Relaxed structures: P63/mmc MoTe2(0001) on Fd-3m C(110)

4 cells of MoTe2(0001) on 5 of C(110), with [11-20] along [001]; the film is strained by +2.4% and +0.4% in the plane and −1.0% along its normal. The learned potential PET-MAD placed the film on the substrate, for up to three pairs of terminations. DFT then relaxed up to 6 Å on each side of the interface, with the rest of the substrate held and the rest of the film rigid, and the same atoms of each slab alone.

The interface (110 C, 10 H, 16 Mo and 32 Te atoms), relaxed in r2SCAN+rVV10:
168
Lattice="0 3.5588 0 -12.5823 0 0 0 0 56" pbc="T T F"
H -10.067 1.197 7.548
H -7.551 1.197 7.548
H -5.034 1.197 7.548
H -2.518 1.197 7.548
H -0.001 1.197 7.548
H -11.325 3.25 7.549
H -8.808 3.25 7.549
H -6.292 3.25 7.549
H -3.775 3.25 7.549
H -1.259 3.25 7.549
C -10.066 1.797 8.46
C -7.55 1.797 8.46
C -5.033 1.797 8.46
C -2.517 1.797 8.46
C 0 1.797 8.46
C -11.324 2.65 8.46
C -8.808 2.65 8.46
C -6.291 2.65 8.46
C -3.775 2.65 8.46
C -1.258 2.65 8.46
C -11.325 0.003 9.688
C -8.808 0.003 9.688
C -6.292 0.003 9.688
C -3.775 0.003 9.688
C -1.259 0.003 9.688
C -10.066 0.886 9.689
C -7.55 0.886 9.689
C -5.033 0.886 9.689
C -2.517 0.886 9.689
C 0 0.886 9.689
C -10.066 1.778 10.944
C -7.549 1.778 10.944
C -5.033 1.778 10.944
C -2.516 1.778 10.944
C 0 1.778 10.944
C -11.325 2.669 10.944
C -8.808 2.669 10.944
C -6.292 2.669 10.944
C -3.775 2.669 10.944
C -1.259 2.669 10.944
C -11.324 0 12.199
C -8.808 0 12.199
C -6.291 0 12.199
C -3.775 0 12.199
C -1.258 0 12.199
C -10.066 0.89 12.199
C -7.549 0.89 12.199
C -5.033 0.89 12.199
C -2.517 0.89 12.199
C 0 0.89 12.199
C -10.066 1.779 13.457
C -7.549 1.779 13.457
C -5.033 1.779 13.457
C -2.517 1.779 13.457
C 0 1.779 13.457
C -11.324 2.669 13.457
C -8.808 2.669 13.457
C -6.291 2.669 13.457
C -3.775 2.669 13.457
C -1.258 2.669 13.457
C -11.324 0 14.715
C -8.808 0 14.715
C -6.291 0 14.715
C -3.775 0 14.715
C -1.258 0 14.715
C -10.066 0.89 14.715
C -7.549 0.89 14.715
C -5.033 0.89 14.715
C -2.517 0.89 14.715
C 0 0.89 14.715
C -10.066 1.779 15.973
C -7.549 1.779 15.973
C -5.033 1.779 15.973
C -2.517 1.779 15.973
C 0 1.779 15.973
C -11.324 2.669 15.973
C -8.808 2.669 15.973
C -6.291 2.669 15.973
C -3.775 2.669 15.973
C -1.258 2.669 15.973
C -11.324 0 17.232
C -8.808 0 17.232
C -6.291 0 17.232
C -3.775 0 17.232
C -1.258 0 17.232
C -10.066 0.89 17.232
C -7.549 0.89 17.232
C -5.033 0.89 17.232
C -2.517 0.89 17.232
C 0 0.89 17.232
C -10.069 1.779 18.487
C -7.549 1.784 18.485
C -5.03 1.782 18.485
C -2.513 1.783 18.485
C -0.002 1.782 18.484
C -11.325 2.663 18.483
C -8.81 2.662 18.483
C -6.29 2.664 18.484
C -3.772 2.664 18.484
C -1.257 2.67 18.486
C -11.325 0.033 19.776
C -8.806 0.031 19.775
C -6.29 0.032 19.777
C -3.777 0.032 19.777
C -1.259 0.037 19.778
C -10.066 0.851 19.778
C -7.548 0.853 19.777
C -5.033 0.857 19.778
C -2.52 0.854 19.778
C 0.001 0.856 19.778
C -10.061 1.878 20.84
C -7.549 1.887 20.827
C -5.036 1.879 20.843
C -2.514 1.889 20.834
C 0 1.887 20.838
C -11.321 2.56 20.83
C -8.809 2.565 20.842
C -6.288 2.565 20.843
C -3.776 2.561 20.834
C -1.257 2.572 20.84
Te -7.577 1.367 24.233
Te -1.293 1.368 24.244
Te -10.735 3.201 24.233
Te -4.425 3.2 24.234
Mo -11.785 1.412 26.015
Mo -5.489 1.411 26.008
Mo -8.64 3.156 26.005
Mo -2.347 3.158 26.021
Te -7.581 1.38 27.776
Te -1.287 1.382 27.792
Te -10.722 3.188 27.783
Te -4.438 3.188 27.785
Te -11.796 1.407 31.255
Te -5.505 1.407 31.255
Te -8.651 3.186 31.255
Te -2.36 3.186 31.255
Mo -7.597 1.405 33.035
Mo -1.305 1.405 33.035
Mo -10.742 3.185 33.035
Mo -4.451 3.185 33.035
Te -11.798 1.405 34.814
Te -5.507 1.405 34.814
Te -8.652 3.184 34.814
Te -2.361 3.184 34.814
Te -7.601 1.413 38.305
Te -1.31 1.413 38.305
Te -10.746 3.192 38.305
Te -4.455 3.192 38.305
Mo -11.803 1.412 40.084
Mo -5.511 1.412 40.084
Mo -8.657 3.192 40.084
Mo -2.366 3.192 40.084
Te -7.6 1.409 41.864
Te -1.309 1.409 41.864
Te -10.746 3.189 41.864
Te -4.455 3.189 41.864
Te -11.819 1.407 45.284
Te -5.528 1.407 45.284
Te -8.673 3.187 45.284
Te -2.382 3.187 45.284
Mo -7.622 1.405 47.061
Mo -1.331 1.405 47.061
Mo -10.767 3.184 47.061
Mo -4.476 3.184 47.061
Te -11.821 1.404 48.836
Te -5.53 1.404 48.836
Te -8.675 3.184 48.836
Te -2.384 3.184 48.836

The slab of Fd-3m C(110) alone (110 C and 10 H atoms), relaxed in r2SCAN+rVV10:
120
Lattice="0 3.5588 0 -12.5823 0 0 0 0 26.88" pbc="T T F"
H -10.067 1.197 6.789
H -7.551 1.197 6.789
H -5.034 1.197 6.789
H -2.518 1.197 6.789
H -0.001 1.197 6.789
H -11.325 3.25 6.789
H -8.808 3.25 6.789
H -6.292 3.25 6.789
H -3.775 3.25 6.789
H -1.259 3.25 6.789
C -10.066 1.797 7.7
C -7.55 1.797 7.7
C -5.033 1.797 7.7
C -2.517 1.797 7.7
C 0 1.797 7.7
C -11.324 2.65 7.701
C -8.808 2.65 7.701
C -6.291 2.65 7.701
C -3.775 2.65 7.701
C -1.258 2.65 7.701
C -11.325 0.003 8.929
C -8.808 0.003 8.929
C -6.292 0.003 8.929
C -3.775 0.003 8.929
C -1.259 0.003 8.929
C -10.066 0.886 8.929
C -7.55 0.886 8.929
C -5.033 0.886 8.929
C -2.517 0.886 8.929
C 0 0.886 8.929
C -10.066 1.778 10.185
C -7.549 1.778 10.185
C -5.033 1.778 10.185
C -2.516 1.778 10.185
C 0 1.778 10.185
C -11.325 2.669 10.185
C -8.808 2.669 10.185
C -6.292 2.669 10.185
C -3.775 2.669 10.185
C -1.259 2.669 10.185
C -11.324 0 11.439
C -8.808 0 11.439
C -6.291 0 11.439
C -3.775 0 11.439
C -1.258 0 11.439
C -10.066 0.89 11.439
C -7.549 0.89 11.439
C -5.033 0.89 11.439
C -2.517 0.89 11.439
C 0 0.89 11.439
C -10.066 1.779 12.698
C -7.549 1.779 12.698
C -5.033 1.779 12.698
C -2.517 1.779 12.698
C 0 1.779 12.698
C -11.324 2.669 12.698
C -8.808 2.669 12.698
C -6.291 2.669 12.698
C -3.775 2.669 12.698
C -1.258 2.669 12.698
C -11.324 0 13.956
C -8.808 0 13.956
C -6.291 0 13.956
C -3.775 0 13.956
C -1.258 0 13.956
C -10.066 0.89 13.956
C -7.549 0.89 13.956
C -5.033 0.89 13.956
C -2.517 0.89 13.956
C 0 0.89 13.956
C -10.066 1.779 15.214
C -7.549 1.779 15.214
C -5.033 1.779 15.214
C -2.517 1.779 15.214
C 0 1.779 15.214
C -11.324 2.669 15.214
C -8.808 2.669 15.214
C -6.291 2.669 15.214
C -3.775 2.669 15.214
C -1.258 2.669 15.214
C -11.324 0 16.472
C -8.808 0 16.472
C -6.291 0 16.472
C -3.775 0 16.472
C -1.258 0 16.472
C -10.066 0.89 16.472
C -7.549 0.89 16.472
C -5.033 0.89 16.472
C -2.517 0.89 16.472
C 0 0.89 16.472
C -10.063 1.782 17.726
C -7.55 1.782 17.725
C -5.035 1.782 17.725
C -2.52 1.785 17.724
C -0.001 1.783 17.725
C -11.323 2.664 17.725
C -8.806 2.665 17.724
C -6.292 2.665 17.726
C -3.779 2.665 17.723
C -1.26 2.664 17.724
C -11.327 0.034 19.017
C -8.809 0.035 19.014
C -6.293 0.036 19.017
C -3.776 0.032 19.016
C -1.261 0.035 19.015
C -10.068 0.853 19.017
C -7.551 0.855 19.018
C -5.033 0.852 19.015
C -2.52 0.854 19.015
C -0.003 0.854 19.017
C -10.069 1.884 20.072
C -7.553 1.886 20.073
C -5.039 1.883 20.071
C -2.522 1.882 20.072
C -0.006 1.887 20.071
C -11.328 2.561 20.072
C -8.812 2.563 20.071
C -6.295 2.565 20.073
C -3.78 2.56 20.071
C -1.265 2.562 20.071

The strained slab of P63/mmc MoTe2(0001) alone (16 Mo and 32 Te atoms), relaxed in r2SCAN+rVV10:
48
Lattice="0 3.5588 0 -12.5823 0 0 0 0 38.4" pbc="T T F"
Te -7.6 1.482 6.937
Te -1.31 1.482 6.937
Te -10.746 3.261 6.938
Te -4.456 3.262 6.937
Mo -11.804 1.485 8.714
Mo -5.513 1.486 8.713
Mo -8.658 3.264 8.713
Mo -2.367 3.264 8.713
Te -7.602 1.485 10.49
Te -1.311 1.485 10.49
Te -10.747 3.264 10.491
Te -4.457 3.265 10.49
Te -11.826 1.479 13.883
Te -5.535 1.479 13.883
Te -8.681 3.259 13.883
Te -2.389 3.259 13.883
Mo -7.626 1.478 15.662
Mo -1.335 1.478 15.662
Mo -10.772 3.257 15.662
Mo -4.481 3.257 15.662
Te -11.828 1.478 17.442
Te -5.536 1.478 17.442
Te -8.682 3.257 17.442
Te -2.391 3.257 17.442
Te -7.63 1.485 20.932
Te -1.339 1.485 20.932
Te -10.776 3.265 20.932
Te -4.485 3.265 20.932
Mo -11.832 1.485 22.712
Mo -5.541 1.485 22.712
Mo -8.687 3.264 22.712
Mo -2.395 3.264 22.712
Te -7.63 1.482 24.491
Te -1.339 1.482 24.491
Te -10.775 3.261 24.491
Te -4.484 3.261 24.491
Te -11.848 1.48 27.912
Te -5.557 1.48 27.912
Te -8.703 3.259 27.912
Te -2.412 3.259 27.912
Mo -7.651 1.477 29.689
Mo -1.36 1.477 29.689
Mo -10.797 3.257 29.689
Mo -4.505 3.257 29.689
Te -11.851 1.477 31.463
Te -5.559 1.477 31.463
Te -8.705 3.256 31.463
Te -2.414 3.256 31.463
